Relaxed point defects in Zr5CN4 (P63/mmc)

Each is one defect in a periodic cell, named by the atoms that it adds and removes. Nearby atoms may have rearranged, and its site needn't be the most stable one. Unless it was free, the lattice is the bulk crystal's, which may come from another functional.

Cu in place of one Zr atom (C14CuN56Zr69), relaxed in r2SCAN:
140
Lattice="-8.1274 -2.8154 0 6.5019 -5.6308 0 0 0 26.8452" pbc="T T T"
C -3.248 -5.63 0.013
C -0.001 -5.636 0.01
C 3.26 -5.629 0.011
C -8.126 -2.814 0.012
C -4.875 -2.815 0.012
C -1.624 -2.814 0.013
C 1.623 -2.809 0.011
Zr -1.625 -6.577 1.333
Zr 1.642 -6.562 1.313
Zr -3.249 -3.753 1.335
Zr 0 -3.768 1.313
Zr -6.507 -3.748 1.333
Zr 3.24 -3.744 1.313
Zr -1.615 -0.934 1.333
N 0.076 -7.467 2.722
N 4.807 -4.647 2.722
N -0.001 -1.96 2.722
N -4.884 -4.687 2.764
N -1.623 -4.701 2.764
N 1.627 -4.691 2.759
N -3.241 -1.87 2.764
Cu -8.125 -2.814 3.507
Zr -3.218 -5.672 4.068
Zr -0.028 -5.67 4.055
Zr 3.302 -5.636 4.054
Zr -4.927 -2.821 4.069
Zr -1.603 -2.766 4.068
Zr 1.608 -2.769 4.054
N 1.62 -6.569 5.308
N -3.249 -3.753 5.305
N 3.258 -3.759 5.308
N 0.005 -3.746 5.308
N -1.62 -6.501 5.35
N -6.444 -3.79 5.35
N -1.684 -0.968 5.35
Zr -0.023 -7.519 6.694
Zr -4.859 -4.705 6.739
Zr -1.619 -4.671 6.739
Zr 1.627 -4.691 6.716
Zr 4.901 -4.706 6.694
Zr -3.269 -1.882 6.739
Zr 0.003 -1.849 6.694
N -1.623 -6.561 8.132
N 1.616 -6.57 8.133
N -6.494 -3.757 8.132
N -3.249 -3.753 8.136
N 3.259 -3.762 8.133
N 0.006 -3.743 8.133
N -1.63 -0.941 8.132
Zr -3.248 -5.633 9.37
Zr 0.005 -5.634 9.366
Zr 3.255 -5.625 9.366
Zr -8.126 -2.814 9.369
Zr -4.878 -2.814 9.37
Zr -1.622 -2.812 9.37
Zr 1.622 -2.815 9.366
N 0.001 -7.506 10.672
N -4.875 -4.692 10.673
N -1.623 -4.691 10.673
N 1.627 -4.691 10.672
N 4.878 -4.692 10.672
N -3.25 -1.876 10.673
N 0.003 -1.876 10.672
Zr -1.624 -6.569 12.108
Zr 1.627 -6.568 12.109
Zr -6.5 -3.752 12.108
Zr -3.249 -3.753 12.111
Zr 0.002 -3.752 12.109
Zr 3.253 -3.754 12.109
Zr -1.623 -0.938 12.108
C -3.249 -5.63 13.419
C 0.001 -5.63 13.419
C 3.253 -5.63 13.419
C -8.126 -2.814 13.42
C -4.875 -2.814 13.419
C -1.624 -2.814 13.419
C 1.627 -2.814 13.419
Zr 0.003 -7.507 14.738
Zr -4.875 -4.692 14.737
Zr -1.623 -4.692 14.737
Zr 1.627 -4.691 14.738
Zr 4.878 -4.691 14.738
Zr -3.249 -1.875 14.737
Zr 0.001 -1.877 14.738
N -1.624 -6.568 16.174
N 1.627 -6.569 16.173
N -6.5 -3.753 16.174
N -3.249 -3.753 16.175
N 0.002 -3.753 16.173
N 3.253 -3.753 16.173
N -1.623 -0.938 16.174
Zr -3.249 -5.63 17.463
Zr 0.001 -5.629 17.462
Zr 3.253 -5.631 17.462
Zr -8.126 -2.814 17.463
Zr -4.875 -2.814 17.463
Zr -1.623 -2.814 17.463
Zr 1.628 -2.814 17.462
N 0.001 -7.507 18.727
N -4.875 -4.691 18.727
N -1.624 -4.692 18.727
N 1.627 -4.691 18.728
N 4.878 -4.692 18.727
N -3.249 -1.876 18.727
N 0.002 -1.876 18.727
Zr -1.624 -6.568 20.136
Zr 1.627 -6.569 20.138
Zr -6.5 -3.753 20.136
Zr -3.249 -3.753 20.134
Zr 0.001 -3.753 20.138
Zr 3.253 -3.753 20.138
Zr -1.624 -0.938 20.136
N 0.002 -7.507 21.546
N -4.875 -4.691 21.546
N -1.624 -4.692 21.546
N 1.627 -4.691 21.546
N 4.878 -4.691 21.546
N -3.249 -1.876 21.546
N 0.002 -1.876 21.546
Zr -3.249 -5.63 22.816
Zr 0.003 -5.63 22.815
Zr 3.252 -5.628 22.815
Zr -8.126 -2.814 22.813
Zr -4.874 -2.815 22.816
Zr -1.624 -2.815 22.816
Zr 1.626 -2.815 22.815
N -1.621 -6.57 24.1
N 1.629 -6.57 24.1
N -6.503 -3.754 24.1
N -3.249 -3.753 24.107
N 0 -3.753 24.1
N 3.253 -3.751 24.1
N -1.624 -0.934 24.1
Zr 0.003 -7.509 25.539
Zr -4.874 -4.689 25.533
Zr -1.626 -4.692 25.533
Zr 1.627 -4.691 25.524
Zr 4.879 -4.69 25.539
Zr -3.248 -1.878 25.533
Zr 0 -1.876 25.539

Cu in place of one C atom (C13CuN56Zr70), relaxed in r2SCAN:
140
Lattice="-8.1274 -2.8154 0 6.5019 -5.6308 0 0 0 26.8452" pbc="T T T"
C -3.258 -5.628 -0.002
C -0.001 -5.623 0.002
C 3.245 -5.635 0.002
C -4.87 -2.811 -0.002
C -1.625 -2.823 -0.002
C 1.633 -2.818 0.002
Cu 0 0 0
Zr 1.596 -6.575 1.31
Zr -3.251 -3.754 1.309
Zr 3.271 -3.776 1.31
Zr 0.009 -3.725 1.31
Zr -1.621 -6.447 1.433
Zr -6.398 -3.819 1.433
Zr -1.734 -0.996 1.433
N 0.011 -7.496 2.782
N -4.865 -4.706 2.781
N -1.619 -4.676 2.781
N 1.625 -4.692 2.773
N 4.861 -4.688 2.782
N -3.269 -1.879 2.781
N 0.004 -1.893 2.782
Zr 0 0 4.037
Zr -3.269 -5.636 4.062
Zr 0.009 -5.642 4.064
Zr 3.256 -5.617 4.064
Zr -4.872 -2.798 4.062
Zr -1.612 -2.828 4.062
Zr 1.611 -2.818 4.064
N -1.627 -6.571 5.326
N 1.628 -6.566 5.335
N -6.502 -3.752 5.326
N -3.251 -3.754 5.333
N 0.002 -3.757 5.335
N 3.247 -3.754 5.335
N -1.623 -0.94 5.326
Zr -0.002 -7.51 6.734
Zr -4.877 -4.692 6.736
Zr -1.626 -4.693 6.736
Zr 1.625 -4.692 6.735
Zr 4.879 -4.693 6.734
Zr -3.25 -1.877 6.736
Zr -0.001 -1.874 6.734
N -1.625 -6.568 8.137
N 1.625 -6.568 8.14
N -6.501 -3.756 8.137
N -3.251 -3.754 8.14
N 0.001 -3.754 8.14
N 3.25 -3.755 8.14
N -1.628 -0.939 8.137
Zr -3.252 -5.632 9.392
Zr 0 -5.633 9.394
Zr 3.253 -5.63 9.394
Zr -4.877 -2.814 9.392
Zr -1.624 -2.816 9.392
Zr 1.624 -2.814 9.394
Zr 0 0 9.394
N 0.001 -7.508 10.682
N -4.876 -4.693 10.681
N -1.625 -4.692 10.681
N 1.625 -4.692 10.681
N 4.876 -4.691 10.682
N -3.252 -1.877 10.681
N -0.001 -1.878 10.682
Zr -1.626 -6.571 12.111
Zr 1.625 -6.57 12.113
Zr -6.503 -3.753 12.111
Zr -3.251 -3.754 12.112
Zr 0 -3.753 12.113
Zr 3.252 -3.754 12.113
Zr -1.624 -0.938 12.111
C -3.251 -5.63 13.423
C 0 -5.63 13.422
C 3.25 -5.631 13.422
C -4.876 -2.815 13.423
C -1.626 -2.816 13.423
C 1.626 -2.816 13.422
C 0 0 13.423
Zr -0.002 -7.508 14.734
Zr -4.877 -4.692 14.733
Zr -1.626 -4.693 14.733
Zr 1.625 -4.692 14.733
Zr 4.878 -4.694 14.734
Zr -3.25 -1.877 14.733
Zr 0 -1.875 14.734
N -1.624 -6.569 16.164
N 1.626 -6.569 16.165
N -6.502 -3.755 16.164
N -3.251 -3.754 16.164
N 0 -3.755 16.165
N 3.251 -3.753 16.165
N -1.627 -0.938 16.164
Zr -3.249 -5.632 17.451
Zr -0.001 -5.63 17.453
Zr 3.251 -5.632 17.453
Zr -4.878 -2.816 17.451
Zr -1.625 -2.813 17.451
Zr 1.627 -2.815 17.453
Zr 0 0 17.452
N 0.002 -7.508 18.708
N -4.875 -4.691 18.705
N -1.627 -4.692 18.705
N 1.625 -4.692 18.705
N 4.875 -4.691 18.708
N -3.251 -1.878 18.705
N -0.001 -1.879 18.708
Zr -1.624 -6.572 20.111
Zr 1.625 -6.569 20.109
Zr -6.505 -3.754 20.111
Zr -3.251 -3.754 20.11
Zr 0 -3.753 20.109
Zr 3.251 -3.754 20.109
Zr -1.624 -0.936 20.111
N -0.002 -7.507 21.519
N -4.873 -4.693 21.51
N -1.627 -4.689 21.51
N 1.625 -4.692 21.512
N 4.877 -4.695 21.519
N -3.253 -1.88 21.51
N 0.002 -1.876 21.519
Zr -3.237 -5.628 22.781
Zr -0.013 -5.618 22.783
Zr 3.246 -5.648 22.783
Zr -4.881 -2.829 22.781
Zr -1.635 -2.805 22.781
Zr 1.643 -2.811 22.783
Zr 0 0 22.808
N -1.63 -6.554 24.063
N 1.643 -6.567 24.064
N -6.486 -3.758 24.063
N -3.251 -3.754 24.072
N -0.007 -3.77 24.064
N 3.24 -3.74 24.064
N -1.637 -0.95 24.063
Zr 0.108 -7.45 25.412
Zr 4.772 -4.627 25.412
Zr -0.004 -2 25.412
Zr -4.896 -4.67 25.535
Zr -1.635 -4.721 25.535
Zr 1.625 -4.692 25.536
Zr -3.222 -1.871 25.535

Cu in place of one N atom (C14CuN55Zr70), relaxed in r2SCAN:
140
Lattice="-8.1274 -2.8154 0 6.5019 -5.6308 0 0 0 26.8452" pbc="T T T"
Zr -1.625 -6.569 1.317
Zr 1.619 -6.572 1.298
Zr -3.246 -3.758 1.298
Zr -0.008 -3.757 1.297
Zr 3.258 -3.759 1.297
Zr -6.501 -3.745 1.297
Zr -1.625 -0.932 1.298
N 0.019 -7.518 2.703
N -4.905 -4.67 2.706
N -1.626 -4.671 2.703
N 1.659 -4.679 2.706
N 4.858 -4.704 2.703
N -3.251 -1.877 2.734
N -0.005 -1.913 2.706
Zr -3.308 -5.59 3.968
Zr 0.064 -5.602 3.968
Zr 3.272 -5.626 4.037
Zr -4.891 -2.799 4.037
Zr -1.632 -2.837 4.037
Zr 1.625 -2.815 4.036
Zr -0.007 -0.07 3.968
N 1.665 -6.579 5.305
N -6.467 -3.79 5.311
N 3.203 -3.766 5.311
N -3.262 -3.715 5.305
N 0.014 -3.706 5.311
N -1.654 -0.968 5.305
Cu -1.625 -6.569 5.48
Zr -4.858 -4.711 6.716
Zr 1.6 -4.699 6.716
Zr -3.251 -1.877 6.721
Zr 0.007 -1.851 6.716
Zr 0.152 -7.601 6.78
Zr 4.72 -4.777 6.78
Zr -1.621 -4.515 6.78
N -1.625 -6.569 8.124
N -6.505 -3.789 8.15
N 0.032 -3.739 8.15
N 3.222 -3.734 8.15
N 1.634 -6.55 8.162
N -3.272 -3.756 8.162
N -1.613 -0.956 8.162
Zr -1.622 -8.431 9.382
Zr -3.24 -5.641 9.382
Zr -0.015 -5.635 9.382
Zr 3.235 -5.636 9.397
Zr -4.864 -2.827 9.397
Zr -1.622 -2.799 9.397
Zr 1.625 -2.815 9.398
N -0.001 -7.506 10.69
N -4.87 -4.696 10.7
N -1.626 -4.694 10.69
N 1.619 -4.696 10.7
N 4.879 -4.692 10.69
N -3.251 -1.877 10.707
N 0 -1.869 10.7
Zr -1.625 -6.569 12.125
Zr 1.626 -6.569 12.117
Zr -6.506 -3.753 12.123
Zr -3.251 -3.753 12.117
Zr 0.001 -3.758 12.123
Zr 3.254 -3.751 12.123
Zr -1.626 -0.939 12.117
C -3.251 -5.63 13.43
C 0 -5.631 13.43
C 3.251 -5.631 13.431
C -4.877 -2.815 13.431
C -1.625 -2.816 13.431
C 1.625 -2.815 13.43
C 0 0 13.43
Zr 0.001 -7.506 14.747
Zr -4.876 -4.694 14.747
Zr -1.628 -4.693 14.747
Zr 1.624 -4.692 14.747
Zr 4.878 -4.694 14.747
Zr -3.251 -1.877 14.749
Zr 0.001 -1.876 14.747
N -1.625 -6.569 16.176
N 1.626 -6.57 16.175
N -6.502 -3.755 16.178
N -3.251 -3.753 16.175
N 0.001 -3.754 16.178
N 3.251 -3.753 16.178
N -1.627 -0.939 16.175
Zr -3.25 -5.63 17.462
Zr 0 -5.632 17.462
Zr 3.251 -5.63 17.461
Zr 6.501 -5.63 17.462
Zr -4.877 -2.816 17.461
Zr -1.625 -2.816 17.461
Zr 1.625 -2.815 17.464
N -0.001 -7.507 18.725
N -4.875 -4.692 18.724
N -1.626 -4.693 18.725
N 1.625 -4.693 18.724
N 4.877 -4.692 18.725
N -3.251 -1.877 18.724
N -0.001 -1.876 18.724
Zr -1.625 -6.569 20.13
Zr 1.626 -6.57 20.13
Zr -6.501 -3.753 20.128
Zr -3.251 -3.754 20.13
Zr -0.001 -3.754 20.128
Zr 3.251 -3.755 20.128
Zr -1.626 -0.938 20.13
N -0.001 -7.507 21.534
N -4.876 -4.694 21.534
N -1.626 -4.694 21.534
N 1.624 -4.692 21.534
N 4.878 -4.692 21.534
N -3.251 -1.877 21.533
N 0.001 -1.876 21.534
Zr -3.251 -5.633 22.801
Zr -0.002 -5.629 22.801
Zr 3.254 -5.631 22.796
Zr -8.125 -2.815 22.801
Zr -4.878 -2.813 22.796
Zr -1.627 -2.818 22.796
Zr 1.625 -2.815 22.797
N -1.625 -6.569 24.083
N 1.627 -6.572 24.086
N -6.502 -3.756 24.086
N -3.249 -3.752 24.086
N 0.001 -3.753 24.086
N 3.249 -3.753 24.086
N -1.628 -0.938 24.086
Zr -0.006 -7.506 25.511
Zr -4.877 -4.689 25.507
Zr -1.624 -4.699 25.511
Zr 1.629 -4.693 25.507
Zr 4.881 -4.688 25.511
Zr -3.251 -1.877 25.514
Zr -0.003 -1.88 25.507
C -3.252 -5.629 26.828
C 0.002 -5.631 26.828
C 3.249 -5.634 26.824
C -4.873 -2.815 26.824
C -1.627 -2.812 26.824
C 1.625 -2.815 26.821
C -0.001 -0.002 26.828
